Relaxed surfaces of B6O3N4 (P31m)

Miller indices refer to the conventional cell with roughly a = 4.3 Å, c = 22.9 Å. A slab's termination, or an adsorbate's site, needn't be the most stable one. Unless it was free, the lattice is the bulk crystal's, which may come from another functional.

A (0001) slab (18 B, 12 N and 9 O atoms), relaxed in r2SCAN with the first 17 atoms held:
39
Lattice="4.3389 0 0 -2.1695 3.7576 0 0 0 32.9081" pbc="T T F"
N 2.169 1.253 13.042
N 0 2.505 13.042
N 0 0 13.066
B 1.444 0 13.05
B -0.722 1.251 13.05
B 1.447 2.507 13.05
B 1.445 0 16.533
N 2.892 0 16.533
B -0.723 1.252 16.533
N 0.723 1.253 16.533
N -1.446 2.504 16.533
B 1.447 2.506 16.533
O 1.63 0 19.853
B 2.169 1.253 19.856
O -0.815 1.412 19.853
O 1.354 2.346 19.853
B 0 2.505 19.856
N 0 0 6.579
B 1.444 0 6.597
B -0.722 1.251 6.597
N 2.169 1.253 6.605
N 0 2.505 6.605
B 1.447 2.507 6.597
O 1.63 0 9.821
B 2.169 1.253 9.821
O -0.815 1.412 9.821
O 1.354 2.346 9.821
B 0 2.505 9.821
N 0 0 23.085
B 1.442 0 23.086
B -0.721 1.249 23.086
N 2.169 1.253 23.086
N 0 2.505 23.086
B 1.448 2.508 23.086
O 1.631 0 26.315
B 2.169 1.253 26.311
O -0.816 1.413 26.315
O 1.354 2.345 26.315
B 0 2.505 26.311

A (10-10) slab (72 B, 48 N and 36 O atoms), relaxed in r2SCAN:
156
Lattice="4.3389 0 0 0 22.9598 0 0 0 27.2768" pbc="T T F"
O 1.174 6.66 6.006
O 1.2 12.986 5.987
N 4.194 3.632 6.685
N 4.292 9.784 6.691
N 4.332 16.223 6.715
O 1.012 22.06 6.807
B 0.338 6.654 6.884
B 0.383 12.925 6.88
B 1.102 3.617 7.035
B 1.205 9.764 7.026
B 1.24 16.162 7.065
B 4.059 22.205 7.254
N 3.189 21.039 7.37
B 1.749 21.072 7.418
O 3.68 0.386 7.936
B 3.519 3.58 7.931
O 3.851 6.66 7.93
B 3.617 9.75 7.934
O 3.905 12.882 7.929
N 2.069 3.578 8.016
N 2.166 9.744 8.015
N 2.21 16.076 8.038
B 3.662 16.085 7.959
N 1.019 20.123 8.249
B 3.906 20.132 8.254
B 4.148 0.554 9.211
N 4.226 3.552 9.246
B 4.317 6.638 9.227
N 4.324 9.721 9.249
B 0.035 12.831 9.225
B 1.334 3.548 9.276
B 1.432 9.719 9.275
N 0.029 15.935 9.26
B 1.474 15.947 9.295
B 1.738 19.524 9.343
N 3.183 19.46 9.315
O 1.166 0.545 9.409
O 1.333 6.635 9.393
O 1.39 12.817 9.389
O 3.335 0.647 10.307
O 3.495 6.625 10.303
O 3.552 12.789 10.301
B 1.99 0.503 10.495
N 2.063 3.534 10.518
B 3.513 3.523 10.504
B 2.144 6.617 10.491
N 2.162 9.698 10.517
B 3.612 9.699 10.505
B 2.201 12.786 10.488
N 2.208 15.826 10.525
B 3.655 15.847 10.512
N 1.012 19.133 10.53
B 3.906 19.16 10.528
O 1.483 0.303 11.749
O 1.616 6.6 11.746
O 1.674 12.746 11.743
B 1.335 3.503 11.766
N 4.233 3.5 11.758
B 1.433 9.681 11.766
N 4.331 9.679 11.758
N 0.039 15.78 11.762
B 1.481 15.77 11.771
B 1.736 19.003 11.769
N 3.18 18.991 11.767
B 2.006 0.168 13.004
N 2.064 3.479 13.016
B 3.512 3.481 13.006
B 2.144 6.585 13.006
N 2.162 9.668 13.015
B 3.611 9.67 13.006
B 2.2 12.726 13.005
N 2.21 15.713 13.017
B 3.656 15.732 13.009
N 1.011 18.944 13.016
B 3.905 18.95 13.013
O 3.357 0.094 13.181
O 3.496 6.579 13.178
O 3.552 12.709 13.179
O 1.188 0.094 14.096
O 1.327 6.579 14.099
O 1.383 12.709 14.098
B 4.175 0.168 14.273
B 1.343 3.481 14.271
N 4.233 3.479 14.261
B 4.313 6.585 14.27
B 1.441 9.67 14.271
N 4.332 9.668 14.261
B 0.031 12.726 14.272
N 0.04 15.713 14.26
B 1.487 15.732 14.268
N 3.18 18.944 14.261
B 1.735 18.95 14.264
O 3.652 0.303 15.528
N 2.063 3.5 15.519
B 3.504 3.503 15.51
O 3.785 6.6 15.531
N 2.162 9.679 15.519
B 3.602 9.681 15.511
O 3.843 12.746 15.534
N 2.209 15.78 15.515
B 3.65 15.77 15.506
N 1.011 18.991 15.51
B 3.905 19.003 15.508
N 3.182 19.133 16.747
B 1.737 19.16 16.748
B 4.159 0.503 16.782
B 1.343 3.523 16.773
N 4.232 3.534 16.759
B 4.314 6.617 16.786
B 1.442 9.699 16.772
N 4.332 9.698 16.76
B 0.032 12.786 16.789
N 0.038 15.826 16.752
B 1.485 15.847 16.765
O 1.165 0.647 16.97
O 1.325 6.625 16.973
O 1.383 12.789 16.976
O 3.335 0.545 17.868
O 3.502 6.635 17.884
O 3.559 12.817 17.888
B 3.908 19.524 17.934
B 3.503 3.548 18.001
N 2.056 3.552 18.03
B 2.148 6.638 18.05
N 2.155 9.721 18.028
B 3.601 9.719 18.002
N 2.199 15.935 18.016
B 3.644 15.947 17.982
N 1.013 19.46 17.961
B 1.978 0.554 18.066
B 2.205 12.831 18.052
B 1.737 20.132 19.023
N 3.188 20.123 19.027
N 0.04 16.076 19.239
O 1.511 0.386 19.341
B 1.35 3.58 19.346
N 4.238 3.578 19.261
O 1.682 6.66 19.347
N 4.336 9.744 19.262
B 1.447 9.75 19.343
O 1.736 12.882 19.348
B 1.493 16.085 19.318
N 1.019 21.039 19.907
B 3.918 21.072 19.858
B 1.89 22.205 20.023
B 3.272 3.617 20.242
B 3.409 16.162 20.212
B 3.374 9.764 20.25
B 2.507 6.654 20.392
B 2.553 12.925 20.397
O 3.181 22.06 20.47
N 2.024 3.632 20.591
N 2.122 9.784 20.586
N 2.163 16.223 20.561
O 3.343 6.66 21.27
O 3.37 12.986 21.29

A (10-17) slab (90 B, 60 N and 45 O atoms), relaxed in r2SCAN with the first 67 atoms held:
195
Lattice="4.3389 0 0 2.1695 34.9144 0 0 0 25.065" pbc="T T F"
B 2.169 1.922 10.814
B 1.447 6.877 10.773
N 4.339 6.87 10.768
N 2.169 31.88 10.849
B 3.618 31.883 10.847
O 3.524 1.802 10.918
B 3.616 11.997 10.926
N 5.062 11.996 10.927
N 2.169 21.967 10.921
B 3.618 21.97 10.919
B 4.339 26.924 10.885
B 4.339 17.013 10.959
O 5.693 26.804 10.99
O 1.354 16.891 11.062
O 1.354 1.098 11.532
B 4.339 0.979 11.637
N 2.169 5.926 11.591
B 3.617 5.931 11.599
O 3.524 26.1 11.604
N 2.893 11.053 11.75
O 3.524 16.187 11.676
B 1.448 21.021 11.747
N 4.339 21.024 11.745
B 2.169 25.98 11.709
N 4.339 30.936 11.673
B 5.787 30.934 11.675
B 1.447 11.052 11.751
B 2.169 16.069 11.783
B 1.444 4.988 12.421
N 4.339 4.999 12.433
O 3.8 0.035 12.46
O 1.63 25.036 12.532
N 2.169 29.993 12.497
B 3.612 29.993 12.497
N 0.722 10.109 12.574
B 3.615 10.109 12.574
O 1.63 15.124 12.605
N 2.169 20.08 12.569
B 3.612 20.08 12.569
N 2.169 4.039 13.239
B 3.617 4.046 13.244
N 4.339 29.049 13.32
B 5.787 29.052 13.318
B 2.169 34.006 13.285
B 1.447 9.166 13.397
N 2.893 9.165 13.398
B 2.169 14.182 13.43
B 1.448 19.139 13.39
N 4.339 19.136 13.392
B 2.169 24.093 13.356
O 3.524 33.885 13.389
O 3.524 14.06 13.533
O 3.524 23.973 13.461
O 5.693 33.182 14.003
B 1.447 3.1 14.07
N 4.339 3.096 14.062
O 1.354 13.357 14.147
O 5.693 23.269 14.075
N 2.169 28.105 14.144
B 3.618 28.103 14.146
B 4.339 33.062 14.108
N 0.723 8.222 14.221
B 3.616 8.222 14.222
N 2.169 18.193 14.216
B 3.618 18.191 14.218
B 4.339 23.149 14.18
B 4.339 13.238 14.254
O 0.88 7.519 6.291
O 3.048 22.591 6.448
O 3.061 32.523 6.378
N 2.126 11.715 6.693
N 2.125 1.842 6.821
B 4.58 6.647 6.846
B 3.366 11.401 6.911
N 2.937 16.884 6.904
N 4.295 26.845 6.896
B 2.418 31.647 6.922
B 3.364 1.504 7.011
B 2.408 21.693 6.958
B 1.698 16.552 7.108
B 5.534 26.505 7.082
O 3.867 5.736 7.479
B 1.458 10.73 7.49
N 4.345 10.677 7.542
O 6.039 30.735 7.547
B 1.454 0.83 7.583
N 4.344 0.757 7.608
O 1.693 20.757 7.551
N 5.056 15.796 7.693
B 3.603 15.866 7.664
N 2.175 25.755 7.676
B 3.624 25.829 7.652
B 4.355 4.759 8.334
B 3.604 9.713 8.363
N 2.162 9.754 8.35
B 2.177 19.797 8.428
B 2.187 29.757 8.402
B 5.773 34.716 8.436
N 4.33 34.761 8.433
O 1.366 4.675 8.46
B 1.459 14.812 8.497
N 2.902 14.857 8.483
N 4.331 24.844 8.499
B 5.773 24.798 8.503
O 3.536 29.675 8.529
O 3.524 19.753 8.599
O 3.528 3.93 9.007
B 2.174 3.802 9.138
B 1.445 8.789 9.148
O 1.344 18.971 9.097
O 5.699 28.93 9.076
N 4.337 8.781 9.171
B 4.344 28.801 9.207
N 2.167 33.787 9.249
B 3.615 33.788 9.222
B 3.618 13.891 9.288
N 5.063 13.881 9.296
B 4.332 18.882 9.276
N 2.167 23.871 9.316
B 3.615 23.87 9.289
O 1.643 2.873 9.981
N 2.167 7.833 9.967
B 3.611 7.831 9.971
N 4.336 32.824 10.028
B 5.778 32.833 10.044
B 1.449 12.933 10.108
N 2.893 12.945 10.108
O 3.806 17.963 10.129
B 1.439 22.918 10.113
N 4.336 22.909 10.097
O 3.813 27.877 10.054
N 2.168 2.162 14.896
B 3.61 2.163 14.884
B 5.778 27.153 14.948
O 3.813 32.111 14.944
B 1.448 7.27 15.03
N 2.894 7.276 15.043
B 1.439 17.241 15.022
N 4.336 17.249 15.038
O 3.813 22.195 15.01
N 4.336 27.161 14.966
O 3.809 12.288 15.084
B 1.446 1.208 15.705
N 4.339 1.212 15.691
N 2.167 26.197 15.743
N 0.725 6.317 15.83
B 3.618 6.304 15.845
N 2.167 16.287 15.818
B 3.615 16.286 15.845
B 3.615 26.197 15.77
B 4.346 31.187 15.789
B 4.343 11.368 15.934
B 4.345 21.271 15.857
O 5.7 31.059 15.923
O 1.361 21.141 15.987
O 1.359 11.248 16.067
N 2.16 0.242 16.51
B 3.604 0.295 16.507
O 3.537 20.396 16.534
O 3.538 30.311 16.466
N 2.902 5.313 16.611
B 1.461 5.369 16.615
O 3.535 10.49 16.605
N 4.33 15.314 16.635
B 1.434 15.36 16.632
N 4.331 25.222 16.558
B 5.773 25.268 16.554
B 2.188 30.229 16.592
B 2.184 10.413 16.732
B 2.187 20.314 16.661
N 2.175 34.249 17.338
B 3.625 34.161 17.343
N 0.718 4.405 17.437
B 3.624 24.238 17.405
N 2.175 24.312 17.382
O 6.041 29.247 17.444
B 3.604 4.339 17.472
B 3.623 14.332 17.486
N 2.174 14.406 17.461
O 1.701 19.337 17.517
O 1.693 9.427 17.573
B 5.535 33.487 17.914
B 5.534 23.563 17.976
B 1.698 3.673 18.057
B 1.194 13.658 18.058
B 2.419 18.424 18.142
B 2.42 28.333 18.066
N 4.296 33.14 18.096
B 2.419 8.495 18.158
N 4.294 13.32 18.247
N 4.295 23.222 18.163
N 2.937 3.35 18.266
O 3.061 27.455 18.607
O 3.073 7.604 18.662
O 3.061 17.547 18.685

A (10-11) slab (72 B, 48 N and 36 O atoms), relaxed in r2SCAN with the first 57 atoms held:
156
Lattice="4.3389 0 0 2.1695 23.2653 0 0 0 27.8191" pbc="T T F"
N 2.169 14.963 11.34
B 3.617 14.971 11.343
O 5.693 21.862 11.362
B 1.443 8.394 11.534
N 4.339 8.394 11.534
N 2.169 1.812 11.726
B 3.618 1.812 11.723
B 3.616 18.408 11.905
N 5.062 18.408 11.904
O 1.63 11.583 12.056
B 2.169 5.002 12.249
O 3.524 21.711 12.283
O 3.524 4.976 12.406
B 2.169 21.687 12.441
B 1.444 14.769 12.578
N 4.339 14.785 12.58
N 2.169 8.191 12.77
B 3.618 8.192 12.767
B 1.448 1.609 12.966
N 4.339 1.609 12.962
N 2.892 18.205 13.14
B 5.784 18.206 13.14
O 1.354 4.825 13.327
B 2.169 11.382 13.293
O 3.524 11.355 13.45
B 4.339 4.799 13.485
O 5.969 21.483 13.677
N 2.169 14.558 13.813
B 3.617 14.567 13.812
B 1.448 7.989 14.01
N 4.339 7.989 14.007
N 2.169 1.407 14.199
B 3.612 1.407 14.199
O 1.354 11.204 14.371
B 3.616 18.003 14.376
N 5.062 18.003 14.377
B 4.339 11.179 14.529
O 3.8 4.597 14.721
B 2.169 21.283 14.913
N 4.339 14.356 15.049
B 1.447 14.364 15.052
O 3.524 21.255 15.07
N 2.169 7.787 15.243
B 3.612 7.787 15.243
B 1.448 1.206 15.431
N 4.339 1.205 15.435
N 2.893 17.801 15.612
B 5.786 17.801 15.613
O 3.8 10.976 15.765
B 4.339 4.395 15.957
O 5.693 21.104 15.992
O 1.354 4.369 16.114
B 4.339 21.08 16.149
N 2.169 14.178 16.289
B 3.614 14.162 16.286
B 1.448 7.585 16.476
N 4.339 7.584 16.479
O 5.509 12.573 6.388
N 4.296 9.36 6.557
N 2.373 2.194 6.688
B 1.205 9.299 6.902
N 5.102 19.267 6.9
B 3.547 1.755 6.999
B 4.688 12.426 7.267
B 3.859 19.153 7.25
N 4.294 15.603 7.572
N 0.277 1.228 7.677
O 3.694 22.465 7.661
B 1.606 1.955 7.846
B 3.625 9.12 7.783
N 2.173 9.1 7.861
B 5.542 15.531 7.915
B 2.482 23.042 7.931
B 5.771 19.023 8.134
N 2.884 18.978 8.203
O 3.867 12.253 8.3
O 5.849 22.315 8.51
O 3.99 3.704 8.717
O 1.238 5.461 8.727
B 4.514 22.246 8.721
B 3.624 15.391 8.809
N 2.172 15.384 8.88
B 4.309 4.994 8.986
B 1.434 8.865 9.097
N 4.33 8.897 9.075
N 2.13 2.155 9.222
B 3.514 2.609 9.409
N 5.067 18.804 9.422
O 3.411 5.855 9.529
B 3.622 18.787 9.454
B 4.334 12.032 9.579
O 1.349 12.001 9.74
B 2.109 5.516 9.756
O 3.896 22.017 9.927
B 1.435 15.172 10.127
N 4.329 15.159 10.096
N 2.168 8.622 10.314
B 3.618 8.626 10.296
B 1.419 2.005 10.475
N 4.317 2.092 10.512
O 3.511 11.843 10.638
N 2.89 18.601 10.672
B 5.782 18.603 10.663
B 2.161 11.813 10.821
O 1.635 5.207 11.012
B 4.347 21.857 11.203
N 2.167 1.076 16.685
B 3.615 1.079 16.679
N 5.078 17.592 16.833
B 3.63 17.625 16.861
O 3.537 4.243 17.046
B 4.324 10.879 17.013
B 2.177 4.21 17.183
O 1.336 10.914 17.207
O 3.764 20.973 17.384
B 1.45 13.995 17.531
N 4.341 13.958 17.513
N 2.165 7.309 17.709
B 3.612 7.261 17.683
B 1.431 1.115 17.924
N 4.333 1.106 17.934
O 3.513 10.671 18.099
N 2.929 17.525 18.089
B 5.819 17.58 18.095
B 2.16 10.655 18.243
O 1.724 4.019 18.45
B 3.608 13.838 18.744
B 4.111 21.209 18.698
B 1.434 6.741 18.825
N 4.343 6.735 18.836
N 2.164 13.801 18.772
O 5.389 21.628 18.986
B 3.588 1.418 19.125
N 2.168 1.347 19.173
N 5.111 17.774 19.324
B 3.654 17.716 19.401
O 1.673 10.271 19.485
B 2.13 4.486 19.711
B 3.538 5.943 19.688
O 3.209 21.107 19.692
N 2.147 5.975 19.817
B 6.203 20.821 19.761
N 4.347 13.687 19.997
O 3.733 4.512 20.098
B 1.46 13.653 20.074
B 1.404 1.922 20.205
N 4.314 2.049 20.231
B 6.013 18.476 20.27
B 4.514 3.429 20.392
B 2.381 9.571 20.35
O 5.679 19.832 20.504
N 2.922 17.949 20.56
O 1.551 3.564 20.709
B 3.372 13.552 20.957
O 3.017 8.817 21.06
N 2.131 13.434 21.311
